Relaxed point defects in AlInAs2 (P-4m2)

Each is one defect in a periodic cell, named by the atoms that it adds and removes. Nearby atoms may have rearranged, and its site needn't be the most stable one. Unless it was free, the lattice is the bulk crystal's, which may come from another functional.

One As vacancy (Al12As23In12, charge +3), relaxed in r2SCAN:
47
Lattice="-4.1576 -8.3153 -5.8945 4.1576 -8.3153 5.8945 -8.3153 4.1576 5.8945" pbc="T T T"
In -6.615 -6.234 -2.657
As -2.093 -12.489 -1.362
As -6.223 -8.379 -1.332
As -2.09 -8.392 -1.311
As -6.238 -4.094 -1.308
As -2.098 -4.091 -1.311
Al -4.163 -12.415 -0.002
Al -4.163 -8.302 0.038
Al -8.333 -4.188 0.038
Al -4.167 -4.192 0.045
As -8.292 -6.266 1.331
As -8.356 -2.073 1.31
As -4.187 -2.102 1.341
As -4.176 -10.379 1.359
As -0.017 -10.32 1.418
As -4.133 -6.249 1.364
As 0.001 -6.234 1.365
As -0.014 -2.146 1.402
In -6.285 -10.388 2.904
In -10.354 -6.245 2.902
In -6.215 -6.222 2.93
In -2.138 -2.114 2.941
In -2.138 -10.356 2.964
In -2.062 -6.235 2.968
In -6.248 -2.088 2.951
In -10.03 -2.083 3.251
As -6.198 -12.468 4.504
As -6.217 -8.336 4.535
As 2.07 -8.297 4.53
As -6.245 -4.164 4.537
As -2.067 -4.16 4.546
As -6.243 0.004 4.521
As -2.074 -8.305 4.563
Al -8.311 -7.82 5.58
Al -8.297 3.658 5.557
Al -0.001 -8.37 5.894
Al -4.147 -8.279 5.9
Al -4.155 -4.155 5.857
Al -8.288 -4.124 5.915
Al -8.291 -0.031 5.906
Al -4.18 -0.023 5.884
As -4.136 -6.215 7.216
As 0.056 -6.235 7.161
As -4.164 -2.092 7.202
In -2.047 -6.265 8.785
In -6.189 -6.233 8.803
In -6.201 -2.077 8.796

One As vacancy (Al12As23In12, charge -3), relaxed in r2SCAN:
47
Lattice="-4.1576 -8.3153 -5.8945 4.1576 -8.3153 5.8945 -8.3153 4.1576 5.8945" pbc="T T T"
In -2.637 -6.521 -3.266
In -5.684 -5.891 -3.259
In -2.151 -10.407 -2.945
As -6.182 -8.1 -1.465
As -2.13 -12.51 -1.383
As -2.106 -4.339 -1.434
As -2.053 -8.333 -1.328
As -6.227 -4.11 -1.302
Al -0.018 -8.445 0.038
Al -8.248 -8.274 -0.043
Al -4.155 -8.325 -0.033
Al -8.286 -4.111 0.017
Al -4.133 -4.132 0.002
Al -0.05 -4.114 -0.042
Al -0.239 -13.114 0.185
As -0.013 -1.905 1.246
As 0.031 -10.612 1.324
As -4.128 -10.399 1.333
As -0.019 -6.262 1.312
As -8.329 -6.228 1.369
As -4.193 -6.246 1.371
As -8.449 -2.077 1.42
As -4.165 -2.052 1.373
In 2.04 -6.278 2.936
In -2.087 -6.203 2.945
In -6.307 -2.101 2.939
In -2.035 -1.945 2.94
In -6.173 -10.397 2.967
In -2.017 -10.37 2.961
In 2.064 -10.441 3.029
In -6.272 -6.325 3.026
As -6.175 -12.5 4.521
As -2.099 -4.089 4.522
As -2.085 -8.274 4.567
As 2.165 -8.297 4.609
As -6.246 -4.184 4.57
As -6.227 -0.013 4.553
As -6.35 -8.406 4.672
Al -4.194 -8.349 5.917
Al 0.038 -8.271 5.897
Al -4.153 -4.153 5.912
Al -0.021 -4.196 5.884
Al -8.112 -11.914 6.012
As -4.129 -2.053 7.241
As -4.146 -6.242 7.263
As 0.133 -6.228 7.282
In -1.996 -6.26 8.812

One As vacancy (Al12As23In12, charge +1), relaxed in r2SCAN:
47
Lattice="-4.1576 -8.3153 -5.8945 4.1576 -8.3153 5.8945 -8.3153 4.1576 5.8945" pbc="T T T"
In -2.611 -6.239 -3.065
In -2.082 -10.356 -2.953
In -5.706 -6.224 -3.032
As -2.084 -12.473 -1.351
As -6.199 -8.263 -1.366
As -2.13 -8.277 -1.376
As -2.132 -4.206 -1.377
As -6.215 -4.196 -1.338
Al -4.161 -8.348 0.029
Al -0.029 -8.254 -0.037
Al -8.31 -4.165 0.017
Al -0.035 -4.223 -0.038
Al -4.168 -4.13 0.037
Al -4.127 -12.478 0.064
As -8.335 -6.247 1.34
As -4.127 -10.4 1.402
As 0.006 -10.289 1.417
As -4.146 -6.246 1.359
As -0.011 -6.24 1.382
As -0.065 -2.183 1.407
As -8.568 -2.102 1.387
As -4.237 -2.077 1.404
In -6.258 -10.392 2.921
In -6.24 -6.211 2.924
In -6.397 -2.086 2.941
In -2.077 -10.395 3.043
In -2.095 -6.244 2.99
In -2.165 -2.07 3.02
As -6.205 -12.483 4.515
As -6.214 -8.32 4.547
As 2.076 -8.309 4.538
As -6.251 -4.158 4.55
As -6.257 -0.004 4.531
As -2.061 -8.306 4.62
As -2.046 -4.167 4.59
Al -8.301 3.697 5.626
Al -8.306 -7.89 5.667
Al -4.151 0.026 5.843
Al -4.15 -4.164 5.886
Al -4.155 -8.337 5.952
Al 0.028 -8.316 5.964
As -4.075 -6.231 7.25
As -4.137 -2.06 7.192
As 0.281 -6.234 7.294
In -6.159 -6.28 8.84
In -1.915 -6.274 8.798
In -6.19 -2.07 8.799

One As vacancy (Al12As23In12, charge -1), relaxed in r2SCAN:
47
Lattice="-4.1576 -8.3153 -5.8945 4.1576 -8.3153 5.8945 -8.3153 4.1576 5.8945" pbc="T T T"
In -2.163 -10.358 -2.986
In -5.677 -6.219 -2.855
In -2.659 -6.209 -2.88
As -2.074 -12.487 -1.433
As -6.222 -8.311 -1.302
As -2.098 -8.324 -1.339
As -6.251 -4.138 -1.273
As -2.124 -4.117 -1.313
Al -4.072 -12.524 0.007
Al -4.144 -8.365 0.04
Al -0.013 -8.428 -0.013
Al -8.378 -4.117 0.027
Al -0.036 -4.042 -0.005
Al -4.183 -4.093 0.073
As 0.038 -10.662 1.247
As -8.36 -6.225 1.344
As -0.049 -6.241 1.273
As -0.062 -1.819 1.26
As -4.058 -10.439 1.356
As -4.166 -6.243 1.358
As -8.629 -2.071 1.439
As -4.25 -2.043 1.447
In -6.155 -10.407 2.894
In -6.269 -6.242 2.938
In 2.014 -6.247 2.874
In -1.957 -10.431 2.965
In -2.079 -6.256 2.96
In -6.433 -2.075 2.973
In -2.072 -2.045 2.963
As -6.234 -12.465 4.498
As -6.202 -8.347 4.505
As 2.039 -8.318 4.471
As -2.046 -8.336 4.582
As -6.238 -4.175 4.559
As -2.02 -4.163 4.551
As -6.261 0.021 4.557
Al -8.344 -11.986 5.744
Al -8.308 -8.834 5.754
Al -4.165 -8.358 5.906
Al 0.045 -8.299 5.935
Al -4.116 -4.159 5.881
Al -4.168 0.005 5.899
As -4.053 -6.248 7.227
As -4.139 -2.084 7.236
As 0.323 -6.241 7.318
In -6.202 -6.27 8.785
In -1.904 -6.244 8.81

One As vacancy (Al12As23In12, charge +2, atomic moments summing to 0.4 μB), relaxed in r2SCAN:
47
Lattice="-4.1576 -8.3153 -5.8945 4.1576 -8.3153 5.8945 -8.3153 4.1576 5.8945" pbc="T T T"
In -6.113 -6.229 -2.883
In -2.184 -6.245 -2.89
As -2.088 -12.487 -1.352
As -6.206 -8.334 -1.345
As -2.115 -8.35 -1.342
As -6.218 -4.133 -1.321
As -2.12 -4.138 -1.344
Al -4.149 -12.449 0.031
Al -4.163 -8.334 0.039
Al -8.321 -4.189 0.015
Al -4.169 -4.154 0.046
As -8.312 -6.258 1.338
As -8.443 -2.093 1.336
As -4.151 -10.395 1.388
As -0.007 -10.295 1.413
As -4.142 -6.248 1.358
As -0.008 -6.237 1.373
As -0.042 -2.176 1.401
As -4.213 -2.083 1.376
In -6.271 -10.388 2.919
In -10.377 -6.235 2.921
In -6.226 -6.217 2.931
In -2.102 -10.367 3.004
In -2.083 -6.238 2.976
In -6.325 -2.087 2.951
In -2.149 -2.101 2.982
As -6.209 -12.472 4.517
As -6.218 -8.325 4.546
As 2.072 -8.296 4.539
As -6.243 -4.161 4.543
As -6.249 -0.001 4.527
As -2.073 -8.3 4.591
As -2.06 -4.168 4.571
Al -8.31 -7.867 5.641
Al -8.304 3.693 5.614
Al -4.153 -8.306 5.926
Al 0.007 -8.337 5.927
Al -4.153 -4.161 5.878
Al -8.313 -4.101 5.876
Al -8.32 -0.059 5.872
Al -4.164 0.009 5.858
As -4.104 -6.224 7.241
As 0.152 -6.234 7.229
As -4.146 -2.071 7.194
In -1.98 -6.265 8.804
In -6.177 -6.243 8.825
In -6.193 -2.071 8.795

One As vacancy (Al12As23In12, charge -2, atomic moments summing to 0.5 μB), relaxed in r2SCAN:
47
Lattice="-4.1576 -8.3153 -5.8945 4.1576 -8.3153 5.8945 -8.3153 4.1576 5.8945" pbc="T T T"
In -2.616 -6.323 -3.075
In -5.683 -6.064 -3.085
In -2.151 -10.376 -2.959
As -2.096 -12.499 -1.396
As -6.203 -8.191 -1.392
As -2.106 -4.224 -1.363
As -2.078 -8.32 -1.332
As -6.235 -4.13 -1.289
Al -0.107 -13.122 0.029
Al -0.018 -8.444 0.014
Al -8.282 -8.293 -0.019
Al -4.154 -8.337 0.001
Al -8.325 -4.12 0.021
Al -4.157 -4.115 0.04
Al -0.039 -4.067 -0.015
As 0.027 -10.661 1.285
As -4.094 -10.415 1.338
As -0.035 -6.249 1.292
As -0.033 -1.841 1.261
As -8.341 -6.229 1.361
As -4.184 -6.244 1.374
As -8.509 -2.077 1.422
As -4.201 -2.047 1.407
In -6.161 -10.403 2.929
In 2.021 -6.256 2.907
In -1.991 -10.409 2.96
In 2.079 -10.436 2.956
In -6.274 -6.289 2.994
In -2.082 -6.226 2.953
In -6.356 -2.085 2.959
In -2.052 -1.991 2.956
As -6.203 -12.482 4.511
As 2.095 -8.308 4.535
As -2.062 -4.123 4.537
As -6.289 -8.388 4.603
As -2.068 -8.308 4.564
As -6.242 -4.178 4.569
As -6.243 0.006 4.563
Al -8.249 -11.933 5.846
Al -4.176 -8.354 5.908
Al 0.032 -8.286 5.913
Al -4.136 -4.156 5.901
Al 0.028 -4.2 5.892
As -4.106 -6.247 7.246
As -4.135 -2.067 7.242
As 0.206 -6.235 7.292
In -1.961 -6.253 8.813

One As vacancy (Al12As23In12, charge -4, atomic moments summing to 0.4 μB), relaxed in r2SCAN:
47
Lattice="-4.1576 -8.3153 -5.8945 4.1576 -8.3153 5.8945 -8.3153 4.1576 5.8945" pbc="T T T"
In -2.634 -6.343 -3.398
In -5.689 -6.095 -3.375
In -2.143 -10.387 -2.902
As -6.219 -8.164 -1.428
As -2.067 -8.236 -1.385
As -2.085 -4.297 -1.428
As -6.224 -4.214 -1.376
As -2.059 -12.494 -1.317
Al -4.151 -8.326 -0.053
Al -0.048 -8.404 0.026
Al -8.26 -8.299 -0.008
Al -8.266 -4.116 -0.007
Al -4.14 -4.135 -0.044
Al -0.054 -4.097 -0.014
Al 0.079 -16.042 0.236
Al -0.083 -13.128 0.278
As 0.021 -10.564 1.294
As -4.137 -10.406 1.325
As -4.182 -6.237 1.344
As -0.006 -6.241 1.324
As 0.003 -1.928 1.273
As -8.329 -6.225 1.374
As -8.38 -2.08 1.398
As -4.152 -2.063 1.355
In -2.021 -10.431 2.946
In -2.089 -6.222 2.936
In -6.272 -2.084 2.94
In -2.03 -1.984 2.944
In -6.174 -10.409 2.987
In 2.029 -10.414 3.015
In -6.25 -6.308 3.003
In 2.039 -6.249 2.984
As -2.084 -8.311 4.537
As -2.102 -4.12 4.53
As -6.235 -12.474 4.594
As -6.31 -8.375 4.641
As 2.142 -8.299 4.611
As -6.251 -4.173 4.569
As -6.23 -0.002 4.571
Al -4.17 -8.353 5.904
Al 0.016 -8.274 5.889
Al -4.163 -4.166 5.924
Al -0.004 -4.207 5.879
As -4.159 -6.251 7.272
As 0.063 -6.237 7.279
As -4.143 -2.073 7.273
In -2.027 -6.215 8.854

One Al vacancy (Al11As24In12, charge -3), loosely relaxed in r2SCAN:
47
Lattice="-4.1576 -8.3153 -5.8945 4.1576 -8.3153 5.8945 -8.3153 4.1576 5.8945" pbc="T T T"
In -2.186 -10.44 -3.031
In -6.13 -6.211 -3.041
In -2.195 -6.193 -3.029
As -2.072 -12.469 -1.356
As -6.234 -8.318 -1.398
As -2.093 -8.316 -1.413
As -6.219 -4.166 -1.362
As -2.063 -4.163 -1.354
Al -8.35 -4.159 -0.08
Al -4.159 -8.322 -0.041
Al -0.034 -8.319 -0.029
Al -4.139 -4.142 -0.01
Al -0.01 -12.505 0.075
Al 0.002 -4.134 0.072
As 0 -14.682 1.17
As -0.001 -1.964 1.179
As -4.174 -10.393 1.337
As 0.01 -10.371 1.35
As 0.008 -6.264 1.349
As -8.317 -6.238 1.334
As -4.162 -6.242 1.336
As -8.322 -2.089 1.349
As -4.152 -2.073 1.35
In -2.082 -10.392 2.938
In -6.251 -6.253 2.945
In -2.077 -6.241 2.948
In -6.237 -2.06 2.94
In -1.967 -2.107 2.868
In -6.21 -10.498 3.033
In 2.053 -10.282 3.049
In 2.057 -6.345 3.04
As -6.237 -4.156 4.542
As -2.092 -4.152 4.548
As -6.249 -8.317 4.554
As -2.11 -8.314 4.554
As -6.235 0.003 4.552
As -6.37 -12.472 4.709
As 2.219 -8.31 4.728
Al 0.039 -8.314 5.829
Al -4.181 -8.303 5.927
Al -4.162 -4.162 5.933
Al 0.011 -4.179 5.891
Al -4.142 -0.017 5.89
As -0.007 -6.248 7.244
As -4.159 -6.232 7.298
As -4.155 -2.082 7.283
In -2.034 -6.13 8.923

One Al vacancy (Al11As24In12, charge -2, atomic moments summing to 0.5 μB), relaxed in r2SCAN:
47
Lattice="-4.1576 -8.3153 -5.8945 4.1576 -8.3153 5.8945 -8.3153 4.1576 5.8945" pbc="T T T"
In -6.167 -6.207 -3.025
In -2.175 -6.195 -3.032
As -2.077 -12.488 -1.363
As -6.243 -8.3 -1.383
As -2.085 -8.298 -1.406
As -6.209 -4.162 -1.355
As -2.064 -4.147 -1.379
Al -8.347 -4.15 -0.093
Al -0.007 -12.5 0.05
Al -4.158 -8.326 -0.033
Al -0.026 -8.314 -0.03
Al -4.129 -4.147 -0.017
As -0.017 -14.654 1.219
As -4.176 -10.396 1.337
As 0.004 -10.368 1.341
As -8.302 -6.226 1.323
As -4.157 -6.24 1.328
As 0.015 -6.244 1.348
As -8.324 -2.089 1.342
As -4.165 -2.065 1.326
As -0.004 -2.071 1.287
In -2.081 -10.395 2.94
In -10.427 -6.253 2.89
In -6.241 -6.259 2.948
In -2.075 -6.242 2.944
In -6.239 -2.068 2.935
In -2.047 -2.08 2.904
In -6.213 -10.513 3.04
In 2.046 -10.269 3.028
In 2.069 -6.359 3.025
As -6.235 -4.157 4.543
As -2.091 -4.155 4.549
As -6.219 0.015 4.53
As -6.254 -8.329 4.555
As -2.126 -8.314 4.552
As -6.375 -12.485 4.727
As 2.227 -8.321 4.736
Al 0.031 -8.313 5.8
Al -4.188 -8.297 5.934
Al -4.163 -4.165 5.936
Al 0.009 -4.174 5.896
Al -8.304 -0.002 5.881
Al -4.15 -0.018 5.903
As -0.01 -6.26 7.224
As -4.159 -6.225 7.304
As -4.149 -2.088 7.288
In -2.03 -6.11 8.913

One In vacancy (Al12As24In11, charge -3), loosely relaxed in r2SCAN:
47
Lattice="-4.1576 -8.3153 -5.8945 4.1576 -8.3153 5.8945 -8.3153 4.1576 5.8945" pbc="T T T"
In -6.073 -6.224 -3.023
In -2.093 -10.265 -2.853
As -2.086 -8.059 -1.471
As -2.078 -4.409 -1.474
As -2.074 -12.459 -1.35
As -6.228 -8.287 -1.342
As -6.218 -4.173 -1.336
Al -4.059 -4.137 -0.054
Al -4.065 -8.316 -0.049
Al -0.105 -8.338 -0.047
Al -8.301 -4.065 0.043
Al -0.102 -4.13 -0.046
Al -0.001 -16.532 0.068
Al -0.003 -12.57 0.062
As -4.146 -10.393 1.344
As 0.032 -10.409 1.341
As -8.351 -6.217 1.347
As -4.17 -6.229 1.339
As -0.011 -6.236 1.331
As -4.192 -2.075 1.355
As 0.007 -2.062 1.35
As 0.296 -14.549 1.481
As -8.607 -2.078 1.457
In -6.395 -2.074 2.845
In -2.042 -10.421 2.949
In -6.254 -6.227 2.941
In -2.089 -6.242 2.939
In 2.052 -6.234 2.947
In -2.089 -2.045 2.941
In 2.086 -10.519 3.038
In -6.23 -10.39 2.956
As -6.236 -12.472 4.55
As -6.241 -8.304 4.544
As 2.094 -8.324 4.545
As -2.089 -4.151 4.547
As -6.269 -4.132 4.534
As -6.263 -0.018 4.535
As -2.08 -8.321 4.552
Al -4.159 -8.408 5.943
Al 0.014 -8.312 5.896
Al -4.189 -4.168 5.888
Al 0.008 -4.168 5.898
Al -4.173 0.023 5.879
As -4.17 -6.252 7.236
As -4.164 -2.073 7.237
As 0.034 -6.237 7.263
In -2.079 -6.235 8.847

One In vacancy (Al12As24In11, charge -2, atomic moments summing to 0.5 μB), loosely relaxed in r2SCAN:
47
Lattice="-4.1576 -8.3153 -5.8945 4.1576 -8.3153 5.8945 -8.3153 4.1576 5.8945" pbc="T T T"
In -6.082 -6.225 -3.041
In -2.096 -10.246 -2.941
As -2.069 -12.42 -1.361
As -6.245 -8.281 -1.355
As -2.083 -8.101 -1.369
As -2.083 -4.401 -1.393
As -6.231 -4.178 -1.354
Al 0.002 -16.526 0.041
Al 0.004 -12.567 0.041
Al -4.148 -12.474 -0.006
Al -4.141 -8.286 -0.01
Al -0.022 -8.3 -0.008
Al -4.123 -4.163 -0.021
Al -0.042 -4.155 -0.019
Al -8.306 -4.055 0.026
As -4.136 -10.387 1.337
As 0.017 -10.413 1.327
As -8.337 -6.205 1.327
As -4.186 -2.081 1.346
As -0.023 -2.049 1.331
As -4.186 -6.227 1.376
As 0.001 -6.227 1.371
As 0.292 -14.546 1.474
As -8.619 -2.089 1.464
In -6.396 -2.074 2.829
In -6.226 -10.386 2.946
In -2.099 -2.054 2.95
In 2.094 -10.54 2.975
In -2.044 -10.414 2.952
In -6.275 -6.229 2.962
In -2.093 -6.244 2.961
In 2.08 -6.232 2.959
As -6.234 -12.469 4.535
As 2.089 -8.355 4.531
As -6.237 -8.31 4.544
As -6.25 -4.121 4.527
As -6.253 -0.022 4.523
As -2.083 -8.328 4.555
As -2.089 -4.15 4.552
Al -4.163 -8.422 5.939
Al 0.009 -8.319 5.889
Al -4.183 -4.169 5.894
Al -4.178 0.018 5.879
As -4.151 -6.267 7.226
As 0.039 -6.236 7.243
As -4.157 -2.073 7.234
In -2.065 -6.234 8.841

One interstitial As atom (Al12As25In12, charge +1), loosely relaxed in r2SCAN:
49
Lattice="-4.1576 -8.3153 -5.8945 4.1576 -8.3153 5.8945 -8.3153 4.1576 5.8945" pbc="T T T"
In -6.254 -6.288 -2.96
In -2.168 -6.088 -2.829
As -2.135 -12.418 -1.362
As -6.204 -8.356 -1.366
As -2.061 -8.269 -1.372
As -6.041 -4.19 -1.388
As -2.045 -4.039 -1.271
Al -0.109 -12.432 0.034
Al -4.126 -8.32 -0.014
Al -0.025 -8.309 0.021
Al -7.728 -4.844 0.143
Al -4.067 -4.149 0.077
As -9.775 -3.834 0.593
As -4.165 -10.384 1.346
As 0.015 -6.218 1.333
As 0.023 -2.031 1.311
As -0.048 -14.499 1.365
As -0.064 -10.369 1.386
As -4.105 -6.257 1.361
As -4.171 -2.069 1.385
As -8.408 -1.935 1.41
As -8.133 -6.734 1.552
In -6.29 -10.208 2.826
In -10.354 -6.179 2.904
In -2.041 -2.106 2.931
In -2.142 -10.345 2.999
In 2.012 -10.328 2.978
In -2.029 -6.235 2.956
In 2.048 -6.2 2.975
In -6.228 -2.149 2.978
In -6.064 -6.326 3.083
As -6.662 -12.328 4.295
As -2.095 -4.165 4.548
As -6.234 -0.013 4.528
As -2.168 -8.284 4.587
As 1.884 -8.264 4.568
As -6.26 -4.202 4.57
As -6.295 -8.357 4.654
Al -4.132 -0.208 5.817
Al -0.123 -8.299 5.948
Al -4.228 -8.245 5.915
Al 3.939 -8.243 5.89
Al -4.166 -4.22 5.893
Al -0.032 -4.154 5.898
Al -8.279 0.026 5.911
As -4.227 -2.181 7.22
As -4.214 -6.226 7.291
As -0.039 -6.208 7.272
In -2.103 -6.247 8.851

One interstitial As atom (Al12As25In12, charge +3), relaxed in r2SCAN:
49
Lattice="-4.1576 -8.3153 -5.8945 4.1576 -8.3153 5.8945 -8.3153 4.1576 5.8945" pbc="T T T"
In -2.098 -10.388 -2.943
In -6.381 -6.251 -2.803
In -2.087 -6.232 -2.769
As -2.113 -12.467 -1.38
As -6.224 -8.359 -1.333
As -2.074 -8.357 -1.321
As -6.186 -4.13 -1.338
As -2.072 -4.109 -1.315
Al -0.112 -12.367 0.006
Al -8.296 -8.323 -0.008
Al -4.152 -8.325 0.006
Al -0.015 -8.304 0.027
Al -8.224 -4.243 0.002
Al -4.137 -4.177 0.029
Al -0.007 -4.166 0.023
Al -0.103 -0.099 0.007
As -4.11 -10.405 1.331
As -8.35 -6.272 1.349
As -4.102 -6.257 1.338
As 0.003 -6.234 1.34
As -4.153 -2.088 1.341
As -0.061 -14.543 1.366
As -0.006 -10.358 1.376
As -8.27 -2.077 1.372
As -0.009 -2.114 1.37
In -6.247 -10.394 2.767
In -6.217 -6.082 2.8
In 2.055 -6.231 2.947
In -2.076 -10.377 2.959
In 2.063 -10.392 2.957
In -2.045 -6.22 2.958
In -2.081 -2.104 2.952
In -6.083 -2.079 3.069
As -6.236 -12.541 4.538
As -2.038 -8.302 4.531
As 2.052 -8.311 4.518
As -6.244 -8.242 4.538
As -2.078 -4.162 4.55
As -6.253 -4.193 4.571
As -6.244 0.039 4.563
As -6.245 -10.386 5.877
Al 0.012 -8.338 5.887
Al -4.06 -8.223 5.882
Al -4.136 -4.153 5.875
Al -0.005 -4.145 5.872
As -4.196 -6.196 7.244
As 0.051 -6.236 7.194
As -4.219 -2.083 7.208
In -2.063 -6.381 8.69

One interstitial As atom (Al12As25In12, charge -1), loosely relaxed in r2SCAN:
49
Lattice="-4.1576 -8.3153 -5.8945 4.1576 -8.3153 5.8945 -8.3153 4.1576 5.8945" pbc="T T T"
In -2.085 -6.216 -2.855
In -6.505 -6.262 -2.762
As -2.087 -12.52 -1.318
As -6.256 -8.389 -1.3
As -2.084 -8.316 -1.333
As -2 -4.112 -1.268
As -6.37 -4.11 -1.199
Al -8.329 -8.32 0.04
Al -4.155 -8.344 0.018
Al -4.157 -4.168 -0.04
Al -8.453 -4.086 0.08
As -0.026 -10.313 1.219
As -4.129 -6.238 1.309
As -4.122 -2.105 1.336
As -4.175 -10.433 1.351
As -8.309 -6.212 1.357
As 0.024 -6.202 1.368
As 0.055 -2.132 1.424
As -8.333 -2.01 1.416
As -0.252 -13.463 2.286
In -2.051 -10.479 2.909
In 1.999 -10.492 2.856
In -2.07 -6.268 2.943
In -6.191 -6.171 2.912
In -2.066 -2.123 2.949
In -6.195 -2.039 2.914
In -6.245 -10.402 2.987
In -10.33 -6.259 3.008
In 2.089 -6.277 2.987
As -6.223 -12.6 4.426
As -2.106 -8.371 4.503
As 1.996 -8.428 4.463
As -6.236 -8.237 4.478
As -6.234 -4.101 4.517
As -2.095 -4.194 4.553
As -6.215 0.006 4.551
Al -8.394 3.878 5.73
Al -0.027 -8.391 5.836
Al -4.185 -8.314 5.85
Al -8.309 -8.377 5.888
Al -0.012 -4.186 5.896
Al -8.299 -4.058 5.885
Al -4.181 -4.149 5.892
Al -8.263 0.024 5.95
As -7.473 -10.707 6.379
As -0.015 -6.317 7.166
As -4.199 -6.246 7.197
As -4.166 -2.088 7.268
In -2.09 -6.329 8.731

One interstitial As atom (Al12As25In12, charge -3), relaxed in r2SCAN:
49
Lattice="-4.1576 -8.3153 -5.8945 4.1576 -8.3153 5.8945 -8.3153 4.1576 5.8945" pbc="T T T"
Al -4.18 -8.325 -5.572
In -2.23 -6.391 -3.092
In -2.276 -10.234 -2.991
As -4.187 -8.294 -3.007
In -6.1 -6.334 -2.985
As -2.124 -4.327 -1.462
As -2.076 -12.309 -1.387
As -6.233 -4.177 -1.42
As -6.596 -8.306 -1.121
As -1.712 -8.291 -1.149
Al -4.135 -8.305 -0.353
Al -4.144 -4.149 -0.076
Al -4.109 -12.478 0.013
Al -8.304 -4.181 -0.048
As -0.024 -14.175 1.011
As -0.04 -2.458 1.059
As -4.121 -6.26 1.19
As -4.152 -10.336 1.253
As -8.319 -2.111 1.316
As -4.102 -2.1 1.314
As 0.15 -10.349 1.441
As -8.421 -6.188 1.4
As 0.125 -6.284 1.471
In -6.184 -6.19 2.803
In -2.064 -10.395 2.866
In -2.086 -6.214 2.885
In -6.187 -2.14 2.878
In -1.962 -1.954 2.934
In -6.192 -10.403 2.955
In 2.126 -6.225 3.161
As -6.144 -8.223 4.436
As -2.075 -8.31 4.504
As -6.089 -4.182 4.529
As -2.006 -4.127 4.514
As -6.287 -0.104 4.494
As -6.295 -12.468 4.624
As 2.121 -8.346 4.689
Al -8.249 -8.013 5.709
Al -8.378 -0.307 5.738
Al -4.13 -8.321 5.886
Al -0.019 -8.325 5.902
Al -4.053 -4.158 5.903
Al -8.051 -4.152 6.045
Al -4.397 -0.023 6.082
As -4.098 -6.244 7.266
As 0.031 -6.248 7.267
As -4.203 -2.139 7.359
In -2.034 -6.243 8.917
In -6.125 -6.272 8.966

One interstitial As atom (Al12As25In12, charge +2, atomic moments summing to 0.5 μB), loosely relaxed in r2SCAN:
49
Lattice="-4.1576 -8.3153 -5.8945 4.1576 -8.3153 5.8945 -8.3153 4.1576 5.8945" pbc="T T T"
In -2.069 -10.375 -2.924
In -6.404 -6.232 -2.757
In -2.076 -6.221 -2.838
As -2.088 -12.469 -1.365
As -6.211 -8.36 -1.304
As -2.051 -8.326 -1.32
As -6.191 -4.118 -1.284
As -2.052 -4.125 -1.312
Al -4.141 -12.475 -0.008
Al -0.091 -12.39 0.034
Al -8.299 -8.324 -0.008
Al -4.12 -8.312 0.011
Al 0.014 -8.301 0.022
Al -8.264 -4.18 0.032
Al -4.105 -4.152 0.041
Al -0.089 -0.075 0.035
As -4.057 -10.404 1.331
As -8.342 -6.257 1.334
As -4.085 -6.243 1.347
As 0.014 -10.356 1.387
As 0.021 -6.233 1.355
As -8.331 -2.072 1.37
As -4.137 -2.082 1.377
As 0.015 -2.11 1.385
As -0.107 -14.541 1.483
In -6.217 -10.406 2.721
In -6.22 -6.059 2.791
In -2.039 -10.377 2.997
In 2.093 -10.4 2.968
In -2.031 -6.233 2.976
In 2.078 -6.235 2.963
In -6.214 -2.078 2.96
In -2.066 -2.095 2.963
As -6.197 -12.629 4.513
As 2.069 -8.313 4.535
As -6.213 -8.172 4.507
As -6.234 -4.156 4.55
As -2.037 -8.303 4.569
As -2.056 -4.159 4.561
As -6.228 -0.002 4.552
As -6.616 -10.402 5.567
Al -4.103 -8.292 5.894
Al 0.03 -8.347 5.912
Al -4.136 -4.166 5.863
Al -8.297 -0.005 5.917
As -4.2 -6.223 7.213
As 0.041 -6.242 7.221
As -4.21 -2.094 7.205
In -2.093 -6.418 8.682

One interstitial As atom (Al12As25In12, charge -2, atomic moments summing to 0.5 μB), loosely relaxed in r2SCAN:
49
Lattice="-4.1576 -8.3153 -5.8945 4.1576 -8.3153 5.8945 -8.3153 4.1576 5.8945" pbc="T T T"
Al -4.152 -8.319 -5.647
As -4.173 -8.292 -3.151
In -2.191 -10.269 -2.988
In -6.152 -6.313 -3.011
As -2.061 -12.334 -1.356
As -2.108 -4.308 -1.42
As -6.239 -4.176 -1.425
As -6.544 -8.313 -1.183
As -1.76 -8.299 -1.181
Al -4.145 -8.307 -0.33
Al -4.161 -4.16 -0.07
Al -4.125 -12.469 0.005
Al -8.298 -4.175 -0.047
As -0.018 -14.197 1.051
As 0.005 -2.431 1.1
As -4.13 -6.266 1.202
As -4.161 -10.337 1.255
As -8.301 -2.106 1.316
As -4.13 -2.099 1.308
As -8.373 -6.198 1.377
As 0.132 -10.324 1.468
As 0.118 -6.309 1.487
In -6.177 -6.203 2.832
In -10.485 -2.202 2.815
In -2.087 -10.387 2.879
In -2.097 -6.229 2.894
In -6.195 -2.121 2.907
In -1.999 -1.993 2.895
In -6.2 -10.388 2.951
In 2.148 -6.231 3.152
As -2.086 -8.312 4.514
As -6.17 -8.235 4.47
As -6.11 -4.179 4.531
As -2.023 -4.133 4.506
As -6.294 -0.08 4.523
As -6.274 -12.459 4.605
As 2.123 -8.344 4.688
Al -8.252 -7.996 5.773
Al -8.374 -0.32 5.8
Al -4.138 -8.315 5.893
Al -0.024 -8.323 5.896
Al -4.069 -4.162 5.899
Al -8.076 -4.157 6.035
Al -4.356 -0.028 6.055
As -4.11 -6.242 7.266
As 0.001 -6.245 7.25
As -4.192 -2.135 7.337
In -2.052 -6.24 8.911
In -6.122 -6.267 8.972
